Relaxed structures from a DFT study of these cases:
- the reaction O-H* + MoCl5 → O-MoCl4* + HCl at a full inhibitor layer of acetic acid (bound by AcOH + OH* → C2H3O2* + H2O; 0.7 per nm²) on methylated amorphous SiO2 (a model of SiOCH), with 2.8 Si-CH3 and 1.4 OH per nm²
- the reaction [C2H3O2]* + MoCl5 → Cl* + [C2H3O2]MoCl4 at a full inhibitor layer of acetic acid (bound by AcOH + OH* → C2H3O2* + H2O; 0.7 per nm²) on methylated amorphous SiO2 (a model of SiOCH), with 2.8 Si-CH3 and 1.4 OH per nm²
- MoCl5 adsorbed on a full inhibitor layer of acetic acid (bound by AcOH + OH* → C2H3O2* + H2O; 0.7 per nm²) on methylated amorphous SiO2 (a model of SiOCH), with 2.8 Si-CH3 and 1.4 OH per nm²

They can include metastable forms and reference structures, such as a clean host or a free molecule. Learned potentials proposed many of the starting structures, and made any amorphous part.

A slab (C6Cl5H22MoO57Si29, net moment 1 μB), relaxed in r2SCAN+rVV10 with the first 34 atoms held:
120
Lattice="12.0481 0 0 -0.1842 12.0409 0 0 0 30" pbc="T T F"
H 6.495 8.504 6
H 1.397 2.37 6.221
H 5.891 4.253 6.189
H 11.44 11.547 6.235
O 0.269 11.591 6.618
O 0.771 2.226 6.933
O 8.161 3.645 7.092
H 10.633 4.226 7.212
Si 6.606 3.958 7.436
Si 6.571 8.685 7.449
Si 0.771 0.764 7.654
O 7.192 10.182 7.744
H 2.94 4.14 7.884
Si 9.444 3.98 8.027
O 5.941 2.668 8.148
O 7.549 7.546 8.092
O 5.076 8.57 8.086
O 2.237 0.405 8.21
O 6.488 5.182 8.481
O 9.145 0.083 8.704
O 11.695 0.874 8.784
O 9.067 5.368 8.81
O 3.884 10.753 8.875
O 9.703 2.679 8.951
Si 7.654 6.183 8.968
Si 7.948 10.878 9.001
Si 3.326 0.06 9.346
Si 10.2 1.178 9.301
Si 4.285 9.267 9.312
O 8.806 9.659 9.647
O 2.968 8.441 9.835
O 6.863 11.426 10.101
O 5.329 9.28 10.562
O 2.308 11.819 10.685
Si 3.014 4.297 9.331
O 3.015 5.893 9.463
O 4.476 1.163 9.66
Si 5.366 2.514 9.668
O 4.383 3.744 9.991
O 1.803 3.6 10.156
O 7.299 6.462 10.513
Si 2.854 7.021 10.577
O 6.54 2.633 10.803
O 10.326 1.091 10.905
Si 9.2 9.478 11.214
O 1.414 6.783 11.288
O 10.679 10.012 11.49
O 11.734 3.26 11.556
O 4.14 7.029 11.578
Si 1.308 3.307 11.673
O 9.015 7.964 11.716
Si 7.09 11.467 11.715
Si 10.473 2.333 11.93
O 9.044 3.154 11.884
Si 7.67 7.09 11.947
Si 4.969 8.4 11.92
O 7.938 0.848 12.049
Si 7.578 2.411 12.03
Si 2.005 0.284 12.138
O 8.175 10.352 12.099
O 1.972 1.921 12.219
O 0.31 11.816 12.288
O 6.411 7.965 12.517
O 1.696 4.566 12.653
Si 1.164 6.113 12.75
Si 11.456 10.592 12.78
O 5.865 11.281 12.751
O 3.989 9.234 12.888
O 7.995 5.955 13.023
O 2.755 11.587 13.229
O 11.697 6.12 13.339
O 0.29 9.343 13.289
O 10.765 1.81 13.425
O 7.059 2.749 13.53
H 9.184 3.895 13.726
O 1.935 7.155 13.745
O 10.425 11.221 13.893
Si 3.349 10.272 13.966
Si 1.143 8.463 14.354
Si 5.948 11.256 14.418
Si 10.286 0.673 14.459
O 9.139 4.272 14.616
Si 8.49 5.773 14.564
H 7.029 9.123 14.703
H 8.261 10.375 14.735
O 8.744 0.965 14.784
O 6.198 0.74 14.944
Si 7.369 1.854 14.896
Si 11.297 6.47 14.917
O 9.707 6.8 14.942
O 2.27 9.48 14.893
O 4.52 10.719 14.959
C 7.252 10.131 15.056
O 1.062 0.547 15.169
H 6.204 5.527 15.414
O 0.059 7.833 15.379
H 11.335 4.157 15.746
C 7.094 6.081 15.716
H 6.839 7.143 15.703
Cl 3.566 3.34 15.809
O 11.026 0.872 15.929
H 0.853 4.974 15.949
C 11.818 5.094 16.022
C 0.316 0.742 16.096
H 7.216 10.127 16.148
C 7.318 2.773 16.482
H 6.564 3.556 16.465
H 8.276 3.227 16.722
H 7.345 5.817 16.743
Cl 3.238 6.337 17.017
H 11.585 5.324 17.063
H 7.045 2.066 17.268
C 0.722 0.878 17.525
H 1.79 0.716 17.627
Mo 3.646 4.222 17.844
H 0.457 1.875 17.881
H 0.166 0.166 18.135
Cl 4.094 2.154 18.777
Cl 5.47 5.018 18.873
Cl 1.763 4.334 19.046

A slab (C6Cl5H22MoO57Si29, net moment 1 μB), relaxed in r2SCAN+rVV10 with the first 34 atoms held:
120
Lattice="12.0481 0 0 -0.1842 12.0409 0 0 0 30" pbc="T T F"
H 6.495 8.504 6
H 1.397 2.37 6.221
H 5.891 4.253 6.189
H 11.44 11.547 6.235
O 0.269 11.591 6.618
O 0.771 2.226 6.933
O 8.161 3.645 7.092
H 10.633 4.226 7.212
Si 6.606 3.958 7.436
Si 6.571 8.685 7.449
Si 0.771 0.764 7.654
O 7.192 10.182 7.744
H 2.94 4.14 7.884
Si 9.444 3.98 8.027
O 5.941 2.668 8.148
O 7.549 7.546 8.092
O 5.076 8.57 8.086
O 2.237 0.405 8.21
O 6.488 5.182 8.481
O 9.145 0.083 8.704
O 11.695 0.874 8.784
O 9.067 5.368 8.81
O 3.884 10.753 8.875
O 9.703 2.679 8.951
Si 7.654 6.183 8.968
Si 7.948 10.878 9.001
Si 3.326 0.06 9.346
Si 10.2 1.178 9.301
Si 4.285 9.267 9.312
O 8.806 9.659 9.647
O 2.968 8.441 9.835
O 6.863 11.426 10.101
O 5.329 9.28 10.562
O 2.308 11.819 10.685
Si 3.016 4.294 9.33
O 3.015 5.889 9.461
O 4.475 1.163 9.66
Si 5.366 2.514 9.667
O 4.385 3.744 9.991
O 1.805 3.586 10.148
O 7.31 6.455 10.52
Si 2.852 7.02 10.572
O 6.543 2.629 10.797
O 10.324 1.091 10.906
Si 9.197 9.482 11.217
O 1.405 6.779 11.271
O 11.733 3.261 11.549
O 10.673 10.018 11.509
O 4.137 7.029 11.575
Si 1.308 3.302 11.666
O 9.015 7.968 11.719
Si 7.085 11.472 11.713
Si 10.47 2.339 11.925
O 9.043 3.158 11.875
Si 4.969 8.398 11.919
Si 7.576 2.418 12.029
Si 7.674 7.089 11.955
Si 2 0.277 12.138
O 7.931 0.852 12.063
O 8.166 10.353 12.096
O 1.959 1.914 12.219
O 0.308 11.808 12.311
O 6.409 7.961 12.517
O 1.705 4.564 12.634
Si 1.167 6.108 12.735
O 5.847 11.284 12.733
Si 11.433 10.602 12.81
O 3.99 9.235 12.884
O 8.011 5.972 13.049
O 2.749 11.584 13.231
O 11.71 6.099 13.348
O 10.761 1.821 13.423
O 0.234 9.344 13.356
O 7.055 2.782 13.521
H 9.187 3.893 13.732
O 1.94 7.163 13.713
O 10.376 11.248 13.892
Si 3.348 10.268 13.965
Si 1.147 8.451 14.358
Si 5.932 11.279 14.398
Si 10.256 0.703 14.466
O 9.162 4.271 14.622
Si 8.514 5.774 14.587
H 8.244 10.39 14.649
O 8.724 1.018 14.806
H 7.002 9.152 14.815
O 6.173 0.765 14.907
Si 7.333 1.891 14.896
Si 11.329 6.421 14.936
O 2.28 9.461 14.888
O 9.746 6.786 14.97
C 7.256 10.188 15.049
O 4.519 10.722 14.955
O 0.975 0.129 15.31
O 0.114 7.772 15.407
H 6.25 5.495 15.482
H 11.414 4.091 15.706
H 6.856 7.134 15.716
C 7.131 6.077 15.755
O 11.017 0.926 15.921
H 0.898 4.946 15.996
C 11.857 5.034 16.024
H 7.274 10.305 16.135
C 0.264 0.611 16.156
C 7.214 2.784 16.491
H 6.3 3.375 16.552
H 8.07 3.421 16.691
H 7.405 5.848 16.785
Cl 10.386 9.76 16.775
H 11.566 5.226 17.059
H 7.161 2.015 17.267
C 0.67 0.931 17.557
H 1.698 0.625 17.726
H 0.561 2.004 17.724
H -0.004 0.434 18.256
Cl 7.098 8.751 18.632
Mo 9.243 9.401 18.616
Cl 9.862 7.172 18.673
Cl 8.53 11.605 18.695
Cl 10.256 9.702 20.589

A slab (C6Cl5H22MoO57Si29, net moment 1 μB), relaxed in r2SCAN+rVV10 with the first 34 atoms held:
120
Lattice="12.0481 0 0 -0.1842 12.0409 0 0 0 30" pbc="T T F"
H 6.495 8.504 6
H 1.397 2.37 6.221
H 5.891 4.253 6.189
H 11.44 11.547 6.235
O 0.269 11.591 6.618
O 0.771 2.226 6.933
O 8.161 3.645 7.092
H 10.633 4.226 7.212
Si 6.606 3.958 7.436
Si 6.571 8.685 7.449
Si 0.771 0.764 7.654
O 7.192 10.182 7.744
H 2.94 4.14 7.884
Si 9.444 3.98 8.027
O 5.941 2.668 8.148
O 7.549 7.546 8.092
O 5.076 8.57 8.086
O 2.237 0.405 8.21
O 6.488 5.182 8.481
O 9.145 0.083 8.704
O 11.695 0.874 8.784
O 9.067 5.368 8.81
O 3.884 10.753 8.875
O 9.703 2.679 8.951
Si 7.654 6.183 8.968
Si 7.948 10.878 9.001
Si 3.326 0.06 9.346
Si 10.2 1.178 9.301
Si 4.285 9.267 9.312
O 8.806 9.659 9.647
O 2.968 8.441 9.835
O 6.863 11.426 10.101
O 5.329 9.28 10.562
O 2.308 11.819 10.685
Si 3.016 4.294 9.33
O 3.014 5.889 9.462
O 4.475 1.163 9.66
Si 5.365 2.514 9.667
O 4.385 3.745 9.991
O 1.806 3.584 10.146
O 7.31 6.454 10.52
Si 2.85 7.02 10.573
O 6.543 2.629 10.797
O 10.325 1.092 10.905
Si 9.195 9.483 11.217
O 1.403 6.779 11.271
O 11.733 3.263 11.547
O 10.671 10.02 11.511
O 4.135 7.029 11.576
Si 1.308 3.302 11.664
O 9.014 7.968 11.719
Si 7.085 11.473 11.713
Si 10.47 2.341 11.923
O 9.042 3.16 11.873
Si 4.968 8.397 11.919
Si 7.576 2.418 12.028
Si 7.674 7.088 11.955
Si 1.999 0.277 12.138
O 7.933 0.852 12.062
O 8.163 10.353 12.097
O 1.958 1.914 12.219
O 0.307 11.808 12.311
O 6.408 7.959 12.517
O 1.706 4.564 12.632
Si 1.166 6.107 12.735
O 5.846 11.29 12.733
Si 11.431 10.603 12.812
O 3.992 9.236 12.885
O 8.012 5.971 13.048
O 2.747 11.584 13.232
O 11.71 6.096 13.35
O 10.761 1.825 13.422
O 0.23 9.344 13.36
O 7.054 2.781 13.521
H 9.193 3.895 13.733
O 1.94 7.164 13.711
O 10.375 11.253 13.893
Si 3.347 10.269 13.965
Si 1.147 8.45 14.359
Si 5.932 11.281 14.398
Si 10.258 0.709 14.467
O 9.158 4.269 14.624
Si 8.513 5.774 14.587
H 8.248 10.412 14.681
O 8.726 1.023 14.808
H 7.018 9.155 14.76
O 6.176 0.765 14.912
Si 7.334 1.894 14.898
Si 11.33 6.419 14.938
O 2.281 9.46 14.888
O 9.746 6.785 14.967
C 7.251 10.182 15.044
O 4.518 10.725 14.955
O 0.974 0.116 15.32
O 0.117 7.768 15.408
H 6.243 5.513 15.475
H 11.415 4.088 15.706
H 6.87 7.142 15.725
C 7.13 6.082 15.754
O 11.021 0.932 15.921
H 0.894 4.947 16.014
C 11.852 5.032 16.029
H 7.236 10.255 16.134
C 0.262 0.601 16.164
C 7.213 2.792 16.489
H 6.313 3.406 16.536
H 8.081 3.41 16.699
Cl 10.396 9.769 16.747
H 7.401 5.839 16.782
H 11.548 5.221 17.061
H 7.131 2.028 17.266
C 0.66 0.909 17.569
H 0.598 1.987 17.728
H 1.671 0.559 17.756
H 12.001 0.449 18.262
Cl 9.919 7.146 18.617
Cl 7.149 8.707 18.625
Mo 9.292 9.374 18.601
Cl 8.559 11.566 18.738
Cl 10.354 9.652 20.552

A slab (C6H22O57Si29), relaxed in r2SCAN+rVV10 with the first 34 atoms held:
114
Lattice="12.0481 0 0 -0.1842 12.0409 0 0 0 25" pbc="T T F"
H 6.495 8.504 6
H 1.397 2.37 6.221
H 5.891 4.253 6.189
H 11.44 11.547 6.235
O 0.269 11.591 6.618
O 0.771 2.226 6.933
O 8.161 3.645 7.092
H 10.633 4.226 7.212
Si 6.606 3.958 7.436
Si 6.571 8.685 7.449
Si 0.771 0.764 7.654
O 7.192 10.182 7.744
H 2.94 4.14 7.884
Si 9.444 3.98 8.027
O 5.941 2.668 8.148
O 7.549 7.546 8.092
O 5.076 8.57 8.086
O 2.237 0.405 8.21
O 6.488 5.182 8.481
O 9.145 0.083 8.704
O 11.695 0.874 8.784
O 9.067 5.368 8.81
O 3.884 10.753 8.875
O 9.703 2.679 8.951
Si 7.654 6.183 8.968
Si 7.948 10.878 9.001
Si 3.326 0.06 9.347
Si 10.2 1.178 9.301
Si 4.285 9.267 9.312
O 8.806 9.659 9.647
O 2.968 8.441 9.835
O 6.863 11.426 10.101
O 5.329 9.28 10.562
O 2.308 11.819 10.685
Si 3.012 4.295 9.328
O 3.014 5.892 9.456
O 4.47 1.163 9.655
Si 5.359 2.514 9.663
O 4.378 3.745 9.989
O 1.798 3.601 10.152
O 7.307 6.453 10.517
Si 2.856 7.02 10.567
O 6.524 2.617 10.797
O 10.327 1.104 10.907
Si 9.185 9.479 11.22
O 1.408 6.793 11.267
O 11.716 3.286 11.539
O 10.657 10.025 11.515
O 4.137 7.025 11.575
Si 1.287 3.312 11.664
O 9.009 7.964 11.731
Si 7.083 11.48 11.714
O 9.012 3.17 11.79
Si 10.435 2.379 11.91
Si 4.976 8.391 11.918
Si 7.574 2.434 12.018
Si 7.68 7.063 11.956
Si 1.992 0.286 12.132
O 7.921 0.859 12.084
O 8.155 10.352 12.099
O 1.947 1.924 12.217
O 0.297 11.824 12.297
O 6.41 7.93 12.523
O 1.674 4.576 12.644
Si 1.151 6.125 12.724
O 5.843 11.274 12.73
Si 11.418 10.627 12.805
O 3.997 9.224 12.892
O 8.033 5.916 13.021
O 2.742 11.58 13.22
O 11.679 6.147 13.307
O 0.232 9.374 13.345
O 10.74 1.859 13.408
O 7.029 2.797 13.504
O 1.908 7.171 13.727
O 10.371 11.281 13.895
Si 3.347 10.27 13.957
Si 1.124 8.477 14.356
Si 5.937 11.271 14.393
Si 10.252 0.74 14.451
Si 8.478 5.728 14.569
O 9.078 4.202 14.683
H 7.058 9.155 14.683
H 8.261 10.432 14.732
O 8.732 1.071 14.845
O 6.19 0.758 14.895
Si 7.321 1.916 14.87
Si 11.308 6.462 14.889
O 2.273 9.47 14.887
O 9.713 6.729 14.974
C 7.254 10.166 15.042
O 4.516 10.727 14.951
O 1.007 0.254 15.225
H 9.741 4.051 15.36
H 11.748 4.078 15.428
H 6.183 5.466 15.361
O 0.059 7.812 15.391
H 6.742 7.128 15.539
C 7.035 6.082 15.652
O 11.042 0.983 15.898
C 11.877 5.039 15.936
C 0.306 0.716 16.088
H 0.898 5.148 16.131
H 7.206 10.16 16.134
C 7.085 2.787 16.474
H 6.125 3.307 16.483
H 7.862 3.493 16.748
H 7.248 5.906 16.707
H 11.374 5.008 16.906
H 7.035 2.008 17.239
C 0.758 1.067 17.47
H 1.8 0.793 17.598
H 0.628 2.139 17.628
H 0.132 0.557 18.203

A slab (C6Cl5H22MoO57Si29, net moment 1 μB), relaxed in r2SCAN+rVV10 with the first 34 atoms held:
120
Lattice="12.0481 0 0 -0.1842 12.0409 0 0 0 30" pbc="T T F"
H 6.495 8.504 6
H 1.397 2.37 6.221
H 5.891 4.253 6.189
H 11.44 11.547 6.235
O 0.269 11.591 6.618
O 0.771 2.226 6.933
O 8.161 3.645 7.092
H 10.633 4.226 7.212
Si 6.606 3.958 7.436
Si 6.571 8.685 7.449
Si 0.771 0.764 7.654
O 7.192 10.182 7.744
H 2.94 4.14 7.884
Si 9.444 3.98 8.027
O 5.941 2.668 8.148
O 7.549 7.546 8.092
O 5.076 8.57 8.086
O 2.237 0.405 8.21
O 6.488 5.182 8.481
O 9.145 0.083 8.704
O 11.695 0.874 8.784
O 9.067 5.368 8.81
O 3.884 10.753 8.875
O 9.703 2.679 8.951
Si 7.654 6.183 8.968
Si 7.948 10.878 9.001
Si 3.326 0.06 9.346
Si 10.2 1.178 9.301
Si 4.285 9.267 9.312
O 8.806 9.659 9.647
O 2.968 8.441 9.835
O 6.863 11.426 10.101
O 5.329 9.28 10.562
O 2.308 11.819 10.685
Si 3.027 4.286 9.323
O 3.036 5.882 9.457
O 4.475 1.161 9.66
Si 5.367 2.512 9.661
O 4.391 3.744 9.992
O 1.819 3.551 10.119
O 7.316 6.372 10.545
Si 2.86 7.017 10.559
O 6.555 2.644 10.762
O 10.354 1.099 10.904
O 1.398 6.767 11.228
Si 9.183 9.485 11.212
O 11.763 3.279 11.539
O 10.66 9.985 11.545
Si 1.333 3.28 11.642
O 4.121 7.045 11.588
O 9.002 7.951 11.639
O 9.073 3.202 11.722
Si 7.088 11.507 11.729
Si 10.474 2.382 11.894
Si 7.69 7.057 11.949
Si 4.979 8.398 11.932
O 7.939 0.894 12.036
Si 7.63 2.478 11.96
Si 1.965 0.253 12.128
O 8.148 10.355 12.097
O 1.949 1.888 12.218
O 0.275 11.782 12.293
O 6.42 7.924 12.506
O 1.785 4.548 12.583
Si 1.196 6.068 12.677
Si 11.39 10.61 12.845
O 5.887 11.34 12.806
O 4.061 9.237 12.956
O 8.131 6.069 13.164
O 2.681 11.516 13.205
O 11.742 5.972 13.302
O 10.721 1.883 13.409
O 7.155 2.922 13.44
O 0.142 9.341 13.466
O 1.907 7.153 13.668
O 10.317 11.294 13.874
H 8.409 9.029 14.034
Si 3.317 10.257 13.987
H 10.071 8.458 14.09
Si 10.213 0.751 14.439
Si 1.1 8.394 14.371
Si 5.838 11.483 14.471
Si 8.651 6.633 14.603
C 9.098 8.396 14.578
O 6.076 1.016 14.849
O 8.673 1.063 14.757
Si 7.342 2.031 14.81
Si 11.545 6.057 14.942
O 2.255 9.397 14.888
O 4.41 10.893 14.967
O 0.914 0.153 15.229
O 9.947 5.852 15.195
H 8.101 10.732 15.235
O 0.071 7.579 15.383
H 6.856 9.483 15.406
H 0.089 3.77 15.512
C 7.06 10.549 15.463
H 9.209 8.78 15.592
H 1.49 4.843 15.705
Cl 4.531 5.383 15.72
O 7.385 6.335 15.656
O 10.98 0.968 15.893
C 0.412 4.757 15.853
C 0.229 0.632 16.1
C 7.424 3.073 16.304
H 8.238 3.798 16.252
H 6.48 3.599 16.436
H 6.878 10.845 16.501
H 11.46 8.728 16.715
H 0.21 4.835 16.924
Mo 6.122 6.605 16.913
Cl 4.681 8.324 16.901
H 7.588 2.44 17.178
C 0.684 0.951 17.484
Cl 11.051 9.666 17.515
H 1.682 0.554 17.645
H 0.691 2.036 17.61
H 12.031 0.544 18.211
Cl 7.587 7.893 18.176
Cl 5.855 5.235 18.675

A slab (C6Cl4H21MoO57Si29, net moment 1 μB), relaxed in r2SCAN+rVV10 with the first 34 atoms held:
118
Lattice="12.0481 0 0 -0.1842 12.0409 0 0 0 30" pbc="T T F"
H 6.495 8.504 6
H 1.397 2.37 6.221
H 5.891 4.253 6.189
H 11.44 11.547 6.235
O 0.269 11.591 6.618
O 0.771 2.226 6.933
O 8.161 3.645 7.092
H 10.633 4.226 7.212
Si 6.606 3.958 7.436
Si 6.571 8.685 7.449
Si 0.771 0.764 7.654
O 7.192 10.182 7.744
H 2.94 4.14 7.884
Si 9.444 3.98 8.027
O 5.941 2.668 8.148
O 7.549 7.546 8.092
O 5.076 8.57 8.086
O 2.237 0.405 8.21
O 6.488 5.182 8.481
O 9.145 0.083 8.704
O 11.695 0.874 8.784
O 9.067 5.368 8.81
O 3.884 10.753 8.875
O 9.703 2.679 8.951
Si 7.654 6.183 8.968
Si 7.948 10.878 9.001
Si 3.326 0.06 9.346
Si 10.2 1.178 9.301
Si 4.285 9.267 9.312
O 8.806 9.659 9.647
O 2.968 8.441 9.835
O 6.863 11.426 10.101
O 5.329 9.28 10.562
O 2.308 11.819 10.685
Si 3.029 4.285 9.323
O 3.045 5.882 9.453
O 4.476 1.16 9.66
Si 5.367 2.511 9.661
O 4.393 3.743 9.993
O 1.822 3.55 10.118
O 7.316 6.371 10.546
Si 2.861 7.015 10.556
O 6.557 2.64 10.762
O 10.355 1.102 10.904
O 1.4 6.758 11.222
Si 9.178 9.485 11.214
O 11.767 3.28 11.541
O 10.654 9.985 11.549
Si 1.339 3.279 11.643
O 4.123 7.045 11.586
O 9.001 7.951 11.639
O 9.074 3.202 11.725
Si 7.085 11.508 11.727
Si 10.477 2.385 11.894
Si 7.688 7.058 11.95
Si 4.978 8.398 11.932
O 7.947 0.891 12.035
Si 7.632 2.474 11.96
Si 1.962 0.251 12.128
O 8.139 10.351 12.1
O 1.95 1.885 12.219
O 0.27 11.783 12.288
O 6.421 7.927 12.506
O 1.798 4.545 12.581
Si 1.203 6.065 12.676
Si 11.396 10.604 12.845
O 5.874 11.358 12.796
O 4.066 9.235 12.962
O 8.127 6.076 13.172
O 2.67 11.504 13.205
O 11.749 5.956 13.296
O 10.723 1.883 13.409
O 7.15 2.91 13.441
O 0.155 9.342 13.464
O 1.915 7.154 13.658
O 10.332 11.291 13.886
H 8.479 9.041 14.039
Si 3.308 10.248 13.99
H 10.125 8.423 14.06
Si 10.216 0.751 14.435
Si 1.094 8.379 14.382
Si 5.827 11.481 14.462
Si 8.677 6.637 14.6
C 9.162 8.391 14.569
O 8.674 1.051 14.755
Si 7.346 2.023 14.812
O 6.082 1.007 14.868
Si 11.557 6.051 14.94
O 2.253 9.388 14.896
O 4.399 10.898 14.966
O 0.935 0.245 15.22
O 9.955 5.828 15.186
H 8.09 10.716 15.189
H 6.859 9.445 15.28
O 0.073 7.56 15.373
C 7.052 10.508 15.409
H 0.091 3.754 15.486
H 9.31 8.767 15.582
H 1.494 4.819 15.695
O 7.409 6.37 15.668
C 0.415 4.735 15.84
Cl 4.554 5.422 15.832
O 10.971 0.967 15.899
C 0.23 0.673 16.1
H 8.256 3.801 16.23
C 7.445 3.075 16.299
H 6.503 3.601 16.448
H 6.867 10.734 16.463
H 0.213 4.802 16.911
Mo 6.185 6.651 16.955
Cl 4.749 8.374 16.972
H 7.626 2.448 17.174
C 0.662 0.944 17.503
H 1.709 0.686 17.624
H 0.504 1.999 17.733
H 0.043 0.371 18.193
Cl 7.686 7.953 18.174
Cl 6.001 5.281 18.728

A slab (C6H22O57Si29), relaxed in r2SCAN+rVV10 with the first 34 atoms held:
114
Lattice="12.0481 0 0 -0.1842 12.0409 0 0 0 25" pbc="T T F"
H 6.495 8.504 6
H 1.397 2.37 6.221
H 5.891 4.253 6.189
H 11.44 11.547 6.235
O 0.269 11.591 6.618
O 0.771 2.226 6.933
O 8.161 3.645 7.092
H 10.633 4.226 7.212
Si 6.606 3.958 7.436
Si 6.571 8.685 7.449
Si 0.771 0.764 7.654
O 7.192 10.182 7.744
H 2.94 4.14 7.884
Si 9.444 3.98 8.027
O 5.941 2.668 8.148
O 7.549 7.546 8.092
O 5.076 8.57 8.086
O 2.237 0.405 8.21
O 6.488 5.182 8.481
O 9.145 0.083 8.704
O 11.695 0.874 8.784
O 9.067 5.368 8.81
O 3.884 10.753 8.875
O 9.703 2.679 8.951
Si 7.654 6.183 8.968
Si 7.948 10.878 9.001
Si 3.326 0.06 9.347
Si 10.2 1.178 9.301
Si 4.285 9.267 9.312
O 8.806 9.659 9.647
O 2.968 8.441 9.835
O 6.863 11.426 10.101
O 5.329 9.28 10.562
O 2.308 11.819 10.685
Si 3.014 4.296 9.332
O 3.005 5.891 9.469
O 4.475 1.164 9.66
Si 5.365 2.515 9.667
O 4.384 3.747 9.99
O 1.804 3.591 10.154
O 7.305 6.458 10.517
Si 2.849 7.023 10.579
O 6.54 2.63 10.803
O 10.323 1.09 10.905
Si 9.199 9.479 11.215
O 1.408 6.793 11.293
O 10.675 10.019 11.497
O 11.732 3.261 11.55
O 4.137 7.029 11.578
Si 1.306 3.307 11.671
O 9.016 7.965 11.718
Si 7.088 11.466 11.714
Si 10.472 2.334 11.926
O 9.043 3.154 11.882
Si 4.969 8.398 11.919
Si 7.576 2.412 12.031
Si 7.673 7.088 11.951
Si 2.003 0.284 12.137
O 7.933 0.847 12.06
O 8.171 10.35 12.098
O 1.966 1.921 12.221
O 0.307 11.821 12.292
O 6.41 7.96 12.517
O 1.691 4.571 12.645
O 5.859 11.273 12.744
Si 1.159 6.117 12.753
Si 11.447 10.603 12.789
O 3.988 9.231 12.887
O 8.003 5.96 13.035
O 2.756 11.586 13.224
O 0.277 9.352 13.301
O 10.767 1.814 13.422
O 11.697 6.118 13.355
O 7.059 2.761 13.53
H 9.208 3.887 13.725
O 1.928 7.16 13.748
O 10.405 11.234 13.894
Si 3.349 10.272 13.963
Si 1.138 8.472 14.357
Si 5.948 11.252 14.409
Si 10.28 0.687 14.464
O 9.168 4.266 14.614
Si 8.502 5.761 14.573
H 7.023 9.119 14.727
H 8.261 10.366 14.705
O 8.746 0.997 14.808
O 6.2 0.736 14.93
Si 7.354 1.866 14.898
Si 11.304 6.471 14.934
O 2.274 9.479 14.893
O 9.712 6.792 14.965
O 4.522 10.715 14.956
C 7.258 10.135 15.051
O 1.037 0.326 15.203
H 6.225 5.466 15.423
O 0.061 7.84 15.389
H 11.412 4.155 15.747
C 7.103 6.035 15.731
H 6.836 7.094 15.725
O 11.044 0.913 15.921
H 0.882 5.033 16.043
C 0.324 0.723 16.09
C 11.839 5.11 16.053
H 7.242 10.157 16.143
C 7.247 2.761 16.495
H 6.33 3.345 16.568
H 8.101 3.404 16.68
H 7.355 5.764 16.756
H 11.533 5.317 17.081
H 7.21 1.994 17.273
C 0.775 1.076 17.47
H 1.821 0.816 17.595
H 0.636 2.148 17.621
H 0.156 0.565 18.208

A slab (C6Cl5H22MoO57Si29, net moment 1 μB), relaxed in r2SCAN+rVV10 with the first 34 atoms held:
120
Lattice="12.0481 0 0 -0.1842 12.0409 0 0 0 30" pbc="T T F"
H 6.495 8.504 6
H 1.397 2.37 6.221
H 5.891 4.253 6.189
H 11.44 11.547 6.235
O 0.269 11.591 6.618
O 0.771 2.226 6.933
O 8.161 3.645 7.092
H 10.633 4.226 7.212
Si 6.606 3.958 7.436
Si 6.571 8.685 7.449
Si 0.771 0.764 7.654
O 7.192 10.182 7.744
H 2.94 4.14 7.884
Si 9.444 3.98 8.027
O 5.941 2.668 8.148
O 7.549 7.546 8.092
O 5.076 8.57 8.086
O 2.237 0.405 8.21
O 6.488 5.182 8.481
O 9.145 0.083 8.704
O 11.695 0.874 8.784
O 9.067 5.368 8.81
O 3.884 10.753 8.875
O 9.703 2.679 8.951
Si 7.654 6.183 8.968
Si 7.948 10.878 9.001
Si 3.326 0.06 9.346
Si 10.2 1.178 9.301
Si 4.285 9.267 9.312
O 8.806 9.659 9.647
O 2.968 8.441 9.835
O 6.863 11.426 10.101
O 5.329 9.28 10.562
O 2.308 11.819 10.685
Si 3 4.297 9.331
O 2.985 5.889 9.494
O 4.476 1.162 9.663
Si 5.362 2.517 9.671
O 4.369 3.741 9.993
O 1.776 3.587 10.124
O 7.302 6.464 10.516
Si 2.833 7.033 10.594
O 6.527 2.634 10.821
O 10.329 1.09 10.904
Si 9.206 9.474 11.21
O 1.391 6.837 11.313
O 10.691 10.012 11.461
O 11.718 3.274 11.557
O 4.124 7.04 11.593
Si 1.29 3.325 11.652
O 9.011 7.964 11.723
Si 7.1 11.465 11.713
Si 10.468 2.332 11.932
O 9.042 3.155 11.877
Si 4.96 8.409 11.92
Si 7.58 2.412 12.04
Si 7.662 7.093 11.955
Si 2.007 0.304 12.129
O 7.938 0.848 12.055
O 8.191 10.357 12.095
O 1.969 1.935 12.172
O 0.318 11.833 12.328
O 6.401 7.974 12.517
O 1.712 4.6 12.589
O 5.876 11.262 12.747
Si 1.162 6.132 12.767
Si 11.455 10.587 12.761
O 3.969 9.268 12.862
O 7.967 5.963 13.043
O 0.306 9.346 13.254
O 2.746 11.646 13.264
O 10.765 1.798 13.417
H 3.707 3.219 13.425
O 11.716 6.101 13.399
O 7.087 2.742 13.551
H 9.248 3.924 13.748
O 1.942 7.17 13.764
O 10.407 11.21 13.857
Si 3.351 10.299 13.956
Si 1.144 8.487 14.35
Si 5.98 11.227 14.411
Si 10.326 0.66 14.471
C 4.002 3.161 14.467
H 4.515 2.21 14.635
O 9.163 4.298 14.635
Si 8.495 5.791 14.579
H 4.693 3.965 14.715
H 7.045 9.084 14.721
H 8.281 10.335 14.722
O 8.792 0.974 14.831
O 6.254 0.709 14.937
Si 7.407 1.848 14.918
O 9.695 6.85 14.911
O 2.264 9.52 14.88
O 4.536 10.721 14.946
Si 11.285 6.51 14.96
O 1.674 2.926 15.064
C 7.273 10.098 15.054
C 2.809 3.186 15.358
O 0.048 7.891 15.373
H 6.24 5.486 15.511
C 7.127 6.062 15.775
H 6.85 7.118 15.779
H 11.44 4.225 15.884
H 7.246 10.115 16.146
Cl 11.437 0.813 16.157
C 11.743 5.225 16.187
H 0.776 5.222 16.342
C 7.284 2.747 16.509
H 6.399 3.382 16.553
O 3.121 3.567 16.633
H 8.163 3.351 16.719
H 7.419 5.796 16.792
H 11.274 5.461 17.146
Cl 3.711 0.803 17.188
H 7.183 1.99 17.291
Mo 3.115 2.644 18.326
Cl 0.962 2.977 18.689
Cl 4.605 4.202 18.981
Cl 3.474 1.519 20.302
